Relaxed crystal structures

Li2IrB2 (P4/mbm), relaxed in r2SCAN:
{"group": "P4/mbm", "cell": {"a": 5.331, "c": 3.764}, "sites": [["Li", "4g", 0.1847, 0.6847, 0], ["Ir", "2b", 0, 0, 0.5], ["B", "4h", 0.387, 0.887, 0.5]]}

Mg2IrB2 (P4/mbm), relaxed in r2SCAN:
{"group": "P4/mbm", "cell": {"a": 5.72, "c": 3.607}, "sites": [["Mg", "4g", 0.1865, 0.6865, 0], ["Ir", "2b", 0, 0, 0.5], ["B", "4h", 0.397, 0.897, 0.5]]}

Li2Ni2B (P4/mbm), relaxed in r2SCAN:
{"group": "P4/mbm", "cell": {"a": 5.105, "c": 4.195}, "sites": [["Li", "4g", 0.1744, 0.6744, 0], ["B", "2b", 0, 0, 0.5], ["Ni", "4h", 0.3407, 0.8407, 0.5]]}

Li2Rh2B (P4/mbm), relaxed in r2SCAN:
{"group": "P4/mbm", "cell": {"a": 5.492, "c": 4.284}, "sites": [["Li", "4g", 0.1653, 0.6653, 0], ["B", "2b", 0, 0, 0.5], ["Rh", "4h", 0.3372, 0.8372, 0.5]]}

Li2Pd2B (P4/mbm), relaxed in r2SCAN:
{"group": "P4/mbm", "cell": {"a": 5.575, "c": 4.323}, "sites": [["Li", "4g", 0.1656, 0.6656, 0], ["B", "2b", 0, 0, 0.5], ["Pd", "4h", 0.333, 0.833, 0.5]]}

Mg2Ir2B (P4/mbm), relaxed in r2SCAN:
{"group": "P4/mbm", "cell": {"a": 5.753, "c": 4.316}, "sites": [["Mg", "4g", 0.1636, 0.6636, 0], ["B", "2b", 0, 0, 0.5], ["Ir", "4h", 0.3393, 0.8393, 0.5]]}

Li2Ir2B (P4/mbm), relaxed in r2SCAN:
{"group": "P4/mbm", "cell": {"a": 5.512, "c": 4.326}, "sites": [["Li", "4g", 0.1616, 0.6616, 0], ["B", "2b", 0, 0, 0.5], ["Ir", "4h", 0.3378, 0.8378, 0.5]]}

Ir2Zn2B (P4/mbm), relaxed in PBEsol:
{"group": "P4/mbm", "cell": {"a": 5.652, "c": 4.12}, "sites": [["Zn", "4g", 0.1546, 0.6546, 0], ["B", "2b", 0, 0, 0.5], ["Ir", "4h", 0.336, 0.836, 0.5]]}

Li2Ni2B (Pbam), relaxed in r2SCAN:
{"group": "Pbam", "cell": {"a": 5.272, "b": 4.928, "c": 4.203}, "sites": [["Li", "4g", 0.1086, 0.2609, 0], ["Ni", "4h", 0.1657, 0.6544, 0.5], ["B", "2b", 0, 0, 0.5]]}

Li2Ni2B (P4/mbm), relaxed in PBEsol:
{"group": "P4/mbm", "cell": {"a": 5.095, "c": 4.178}, "sites": [["Li", "4g", 0.1734, 0.6734, 0], ["B", "2b", 0, 0, 0.5], ["Ni", "4h", 0.3407, 0.8407, 0.5]]}

Pt2Ag2B (P4/mbm), relaxed in r2SCAN:
{"group": "P4/mbm", "cell": {"a": 5.591, "c": 4.9}, "sites": [["Ag", "4g", 0.1714, 0.6714, 0], ["B", "2b", 0, 0, 0.5], ["Pt", "4h", 0.3345, 0.8345, 0.5]]}

Li2Ni2B (Immm), relaxed in r2SCAN:
{"group": "Immm", "cell": {"a": 2.764, "b": 4.936, "c": 8.313}, "sites": [["Li", "4i", 0, 0, 0.27], ["Ni", "4g", 0, 0.2612, 0], ["B", "2b", 0, 0.5, 0.5]]}
